Relaxed structures: Fm-3m Ag(111) on Pnma Ba3GeO(010)

15 cells of Ag(111) on 2 of Ba3GeO(010), with [4-3-1] along [101]; the film is strained by +4.0% and +1.1% in the plane and −1.8% along its normal. The learned potential PET-MAD placed the film on the substrate, for up to three pairs of terminations. DFT then relaxed up to 6 Å on each side of the interface, with the rest of the substrate held and the rest of the film rigid, and the same atoms of each slab alone.

The interface (Ag75Ba60Ge20O20), relaxed in r2SCAN+rVV10:
175
Lattice="7.5074 7.5859 0 -7.5074 7.5859 0 0 0 51.84" pbc="T T F"
O -3.362 3.684 6.689
O -3.362 11.27 6.689
Ba -2.309 9.255 6.751
Ba 5.199 9.255 6.751
Ba -1.814 5.381 6.858
Ba -1.814 12.967 6.858
Ba 2.91 3.92 8.829
Ba 2.91 11.506 8.829
Ge -0.3 3.423 8.987
Ba -6.844 7.733 9.009
Ba 0.664 7.733 9.009
Ge -0.3 11.009 8.987
Ge -3.646 7.307 9.085
Ge 3.862 7.307 9.085
Ba -1.664 5.399 11.216
Ba -2.174 9.232 11.241
Ba 5.333 9.232 11.241
Ba -1.664 12.985 11.216
O -7.45 7.572 11.571
O 0.057 7.572 11.571
O 3.684 3.782 11.665
O 3.684 11.368 11.665
Ba 1.61 2.164 12.061
Ba -5.364 5.957 12.061
Ba 2.143 5.957 12.061
Ba 1.61 9.75 12.061
Ba -3.212 3.687 14.334
Ge 0.071 4.029 14.334
Ba -0.542 7.48 14.334
Ba 6.965 7.48 14.334
Ge -3.825 7.822 14.334
Ge 3.682 7.822 14.334
Ba -3.212 11.273 14.334
Ge 0.071 11.615 14.334
Ba 1.61 2.164 16.606
Ba -5.364 5.957 16.606
Ba 2.143 5.957 16.606
Ba 1.61 9.75 16.606
O 0 0 17.009
O -3.754 3.793 17.009
O 3.754 3.793 17.009
O 0 7.586 17.009
Ba -1.611 5.422 17.412
Ba -2.143 9.215 17.412
Ba 5.364 9.215 17.412
Ba -1.611 13.008 17.412
Ge -0.071 3.557 19.684
Ba 3.212 3.899 19.684
Ge -3.683 7.35 19.684
Ge 3.825 7.35 19.684
Ba -6.965 7.692 19.684
Ba 0.542 7.692 19.684
Ge -0.071 11.143 19.684
Ba 3.212 11.485 19.684
Ba -1.611 5.422 21.957
Ba -2.143 9.215 21.957
Ba 5.364 9.215 21.957
Ba -1.611 13.008 21.957
O 0 0 22.359
O -3.754 3.793 22.359
O 3.754 3.793 22.359
O 0 7.586 22.359
Ba 1.61 2.164 22.762
Ba -5.364 5.957 22.762
Ba 2.143 5.957 22.762
Ba 1.61 9.75 22.762
Ba -3.212 3.687 25.035
Ge 0.071 4.029 25.035
Ba -0.542 7.48 25.035
Ba 6.965 7.48 25.035
Ge -3.825 7.822 25.035
Ge 3.682 7.822 25.035
Ba -3.212 11.273 25.035
Ge 0.071 11.615 25.035
Ba 1.61 2.164 27.307
Ba -5.364 5.957 27.307
Ba 2.143 5.957 27.307
Ba 1.61 9.75 27.307
O -3.741 3.829 27.608
O 3.747 3.832 27.617
O -0.01 0.031 27.733
O -0.027 7.632 27.764
Ba 5.376 9.363 28.039
Ba -1.714 13.122 27.997
Ba -1.678 5.508 28.072
Ba -2.168 9.34 28.087
Ge 0.019 11.269 29.931
Ge 0.036 3.563 30.024
Ge 3.65 7.477 29.986
Ge -3.813 7.341 30.058
Ba -7.191 7.651 30.339
Ba 0.335 7.768 30.379
Ba 3.309 4.08 30.549
Ba 3.29 11.504 30.576
O -3.175 10.719 32.53
O 4.369 10.75 32.647
Ba -1.171 4.38 32.975
Ba -1.04 11.54 33
Ba 3.994 8.484 33.089
Ba -4.085 8.637 33.062
Ag -3.282 3.514 35.919
Ag 2.722 3.525 35.94
Ag -4.79 6.058 35.932
Ag 1.214 6.059 35.905
Ag -6.292 8.582 35.939
Ag -0.288 8.591 35.877
Ag 1.218 11.11 35.947
Ag -0.277 13.662 35.914
Ag -0.238 3.503 36.023
Ag -1.78 6.082 35.965
Ag 4.251 6.068 35.952
Ag 5.783 8.587 35.984
Ag -3.232 8.576 36.104
Ag 2.646 8.583 36.054
Ag -1.805 11.103 36.087
Ag -3.283 5.244 38.237
Ag 2.721 5.255 38.231
Ag 1.212 12.825 38.236
Ag -1.792 2.717 38.256
Ag 1.242 2.697 38.27
Ag -0.27 5.236 38.255
Ag -4.804 7.748 38.265
Ag 1.194 7.747 38.27
Ag -1.736 7.763 38.29
Ag 4.231 7.777 38.258
Ag 7.242 7.769 38.272
Ag -3.31 10.313 38.3
Ag -0.253 10.277 38.266
Ag 2.732 10.32 38.261
Ag -1.765 12.853 38.27
Ag -0.276 1.894 40.542
Ag -1.777 4.423 40.542
Ag 1.226 4.423 40.542
Ag 4.229 4.423 40.542
Ag -6.282 6.952 40.542
Ag -3.279 6.952 40.542
Ag -0.276 6.952 40.542
Ag 2.727 6.952 40.542
Ag 5.73 6.952 40.542
Ag -4.78 9.48 40.542
Ag -1.777 9.48 40.542
Ag 1.226 9.48 40.542
Ag 4.229 9.48 40.542
Ag -0.276 12.009 40.542
Ag 2.727 12.009 40.542
Ag -3.279 3.607 42.836
Ag -0.276 3.607 42.836
Ag 2.727 3.607 42.836
Ag -4.781 6.136 42.836
Ag -1.778 6.136 42.836
Ag 1.225 6.136 42.836
Ag 4.228 6.136 42.836
Ag -6.282 8.664 42.836
Ag -3.279 8.664 42.836
Ag -0.276 8.664 42.836
Ag 2.727 8.664 42.836
Ag 5.729 8.664 42.836
Ag -1.778 11.193 42.836
Ag 1.225 11.193 42.836
Ag -0.276 13.721 42.836
Ag -1.782 2.789 45.138
Ag 1.221 2.789 45.138
Ag -3.283 5.318 45.138
Ag -0.28 5.318 45.138
Ag 2.723 5.318 45.138
Ag -4.785 7.847 45.138
Ag -1.782 7.847 45.138
Ag 1.221 7.847 45.138
Ag 4.224 7.847 45.138
Ag 7.227 7.847 45.138
Ag -3.283 10.375 45.138
Ag -0.28 10.375 45.138
Ag 2.723 10.375 45.138
Ag -1.782 12.904 45.138
Ag 1.221 12.904 45.138

The strained slab of Fm-3m Ag(111) alone (Ag75), relaxed in r2SCAN+rVV10:
75
Lattice="7.5074 7.5859 0 -7.5074 7.5859 0 0 0 22.4" pbc="T T F"
Ag 2.724 3.533 6.648
Ag 1.223 6.062 6.649
Ag -1.78 11.12 6.648
Ag -3.281 3.532 6.652
Ag -0.278 3.533 6.653
Ag -4.783 6.06 6.654
Ag -1.78 6.061 6.651
Ag 4.227 6.062 6.655
Ag -6.285 8.59 6.651
Ag -3.281 8.59 6.651
Ag -0.279 8.59 6.651
Ag 2.725 8.591 6.651
Ag 5.728 8.59 6.653
Ag 1.222 11.118 6.653
Ag -0.278 13.648 6.652
Ag -1.778 2.721 8.926
Ag 1.225 2.721 8.925
Ag -3.28 5.249 8.926
Ag -0.276 5.25 8.925
Ag 2.726 5.25 8.925
Ag -4.782 7.778 8.925
Ag -1.779 7.778 8.925
Ag 1.225 7.778 8.925
Ag 4.228 7.779 8.926
Ag 7.231 7.778 8.926
Ag -3.28 10.307 8.925
Ag -0.278 10.307 8.925
Ag 2.726 10.307 8.925
Ag -1.779 12.835 8.925
Ag 1.224 12.835 8.926
Ag -0.276 1.906 11.203
Ag -1.777 4.434 11.203
Ag 1.226 4.434 11.203
Ag 4.229 4.434 11.203
Ag -6.282 6.963 11.203
Ag -3.279 6.963 11.203
Ag -0.276 6.963 11.203
Ag 2.727 6.963 11.203
Ag 5.73 6.963 11.203
Ag -4.78 9.492 11.203
Ag -1.777 9.492 11.203
Ag 1.226 9.492 11.203
Ag 4.229 9.492 11.203
Ag -0.276 12.02 11.203
Ag 2.727 12.02 11.203
Ag -3.28 3.618 13.498
Ag -0.277 3.618 13.498
Ag 2.726 3.618 13.498
Ag -4.781 6.147 13.498
Ag -1.778 6.147 13.498
Ag 1.225 6.147 13.498
Ag 4.228 6.147 13.498
Ag -6.283 8.676 13.498
Ag -3.28 8.676 13.498
Ag -0.277 8.676 13.498
Ag 2.726 8.676 13.498
Ag 5.729 8.676 13.498
Ag -1.778 11.204 13.498
Ag 1.225 11.204 13.498
Ag -0.277 13.733 13.498
Ag -1.782 2.801 15.8
Ag 1.221 2.801 15.8
Ag -3.283 5.33 15.8
Ag -0.28 5.33 15.8
Ag 2.723 5.33 15.8
Ag -4.785 7.858 15.8
Ag -1.782 7.858 15.8
Ag 1.221 7.858 15.8
Ag 4.224 7.858 15.8
Ag 7.227 7.858 15.8
Ag -3.283 10.387 15.8
Ag -0.28 10.387 15.8
Ag 2.723 10.387 15.8
Ag -1.782 12.915 15.8
Ag 1.221 12.915 15.8
